Relaxed structures: I4/mcm Pt3Ge(101) on P63/mmc Nb4AlC3(0001)

1 cell of Pt3Ge(101) on 3 of Nb4AlC3(0001), with [11-1] along [1-100]; the film is strained by −1.6% and −3.0% in the plane and +3.7% along its normal. The learned potential PET-MAD placed the film on the substrate, for up to three pairs of terminations. DFT then relaxed up to 6 Å on each side of the interface, with the rest of the substrate held and the rest of the film rigid, and the same atoms of each slab alone.

The interface (3 Al, 9 C, 6 Ge, 12 Nb and 18 Pt atoms), relaxed in r2SCAN+rVV10:
48
Lattice="0 5.4305 0 -4.7029 -2.7152 0 0 0 38.4" pbc="T T F"
Al -4.698 0.902 7.096
Al -1.562 0.902 7.096
Al -3.13 3.617 7.096
Nb -3.138 0.001 9.303
Nb -0.002 0.001 9.303
Nb -1.57 2.716 9.303
C -1.57 -0.905 10.479
C -3.137 1.81 10.479
C -0.002 1.81 10.479
Nb -3.138 -1.81 11.779
Nb -1.57 0.906 11.779
Nb -0.002 3.621 11.779
C -3.137 -0.002 13.109
C -1.57 2.716 13.097
C -0.001 5.428 13.096
Nb -4.702 -0.911 14.438
Nb -3.128 1.805 14.435
Nb -1.567 4.521 14.437
C -3.135 -1.797 15.734
C -4.69 0.89 15.734
C -1.58 0.895 15.744
Nb -4.697 2.708 16.898
Nb -1.569 2.713 16.897
Nb -3.132 -0.003 16.975
Pt -1.102 1.174 19.122
Pt -3.127 3.113 19.147
Pt -0.486 3.88 19.152
Ge -3.16 0.044 19.802
Ge -4.583 -2.521 21.488
Pt -2.492 1.697 21.631
Pt -1.932 -1.093 21.693
Pt -4.546 -0.119 21.979
Pt -0.973 0.577 23.793
Pt -3.578 1.543 24.185
Ge -1.02 2.983 24.246
Pt -3.075 -1.197 24.253
Ge -2.933 0.308 26.328
Pt -0.861 4.491 26.274
Pt -0.402 1.748 26.364
Pt -2.981 2.738 26.735
Pt -4.082 0.667 28.476
Pt -1.966 -1.077 28.785
Ge -4.085 -2.357 29.008
Pt -1.432 1.64 28.953
Pt -3.868 -0.871 31.013
Pt -3.387 1.811 31.044
Pt -1.271 -0.01 31.219
Ge -1.278 3.015 31.288

The strained slab of I4/mcm Pt3Ge(101) alone (6 Ge and 18 Pt atoms), relaxed in r2SCAN+rVV10:
24
Lattice="0 5.4305 0 -4.7029 -2.7152 0 0 0 25.6" pbc="T T F"
Ge -2.633 0.183 6.743
Pt -2.666 3.206 6.833
Pt -0.541 1.401 6.961
Pt -0.038 4.077 7.01
Ge -4.486 -2.562 9.004
Pt -2.424 1.595 9.132
Pt -1.911 4.295 9.251
Pt -4.489 -0.15 9.541
Pt -0.919 0.48 11.315
Pt -3.502 1.482 11.698
Ge -0.971 2.909 11.692
Pt -3.032 -1.272 11.755
Ge -2.89 0.233 13.83
Pt -0.817 4.416 13.776
Pt -0.358 1.674 13.867
Pt -2.937 2.663 14.237
Pt -4.038 0.592 15.978
Pt -1.923 4.279 16.288
Pt -1.389 1.565 16.455
Ge -4.042 2.999 16.51
Pt -3.825 -0.946 18.515
Pt -3.344 1.736 18.546
Pt -1.227 -0.085 18.722
Ge -1.234 2.94 18.79

The interface (3 Al, 9 C, 6 Ge, 12 Nb and 18 Pt atoms), relaxed in r2SCAN+rVV10:
48
Lattice="0 5.4305 0 -4.7029 -2.7152 0 0 0 38.4" pbc="T T F"
Nb -3.133 -0.001 7.208
Nb -4.701 2.714 7.208
Nb -1.566 2.714 7.208
C -4.702 0.903 8.316
C -1.567 0.903 8.316
C -3.134 3.619 8.316
Nb -4.701 -0.904 9.691
Nb -1.566 -0.904 9.691
Nb -3.134 1.811 9.691
C -3.134 -0.003 10.987
C -4.702 2.713 10.987
C -1.567 2.713 10.987
Nb -4.698 0.906 12.329
Nb -1.555 0.902 12.329
Nb -3.131 3.615 12.326
C -3.144 1.813 13.627
C -0.005 1.793 13.627
C -1.548 4.535 13.624
Nb -3.134 -0.011 14.789
Nb -1.571 2.721 14.803
Nb -4.699 2.71 14.857
Al -4.633 0.729 17.037
Al -1.674 1.044 16.995
Al -3.008 -1.713 17.163
Pt -0.217 -0.12 18.627
Pt -2.998 0.529 19.023
Pt -1.016 2.529 19.111
Ge -3.057 3.649 19.853
Pt -0.273 0.866 21.517
Ge -0.282 3.312 21.484
Pt -2.857 1.736 21.629
Pt -2.396 -0.95 22.066
Pt -0.105 4.486 23.773
Pt -4.385 -0.928 24.147
Ge -2.17 0.319 24.245
Pt -2.25 2.712 24.239
Ge -3.624 -2.089 26.314
Pt -3.581 0.922 26.26
Pt -1.435 4.585 26.35
Pt -1.003 1.882 26.721
Pt -3.361 -0.915 28.462
Pt -2.909 1.811 28.771
Pt -0.826 -0.008 28.939
Ge -0.741 3.006 28.994
Pt -4.699 -0.944 31.029
Pt -2.136 3.562 30.999
Pt -4.18 1.742 31.205
Ge -2.093 0.546 31.274
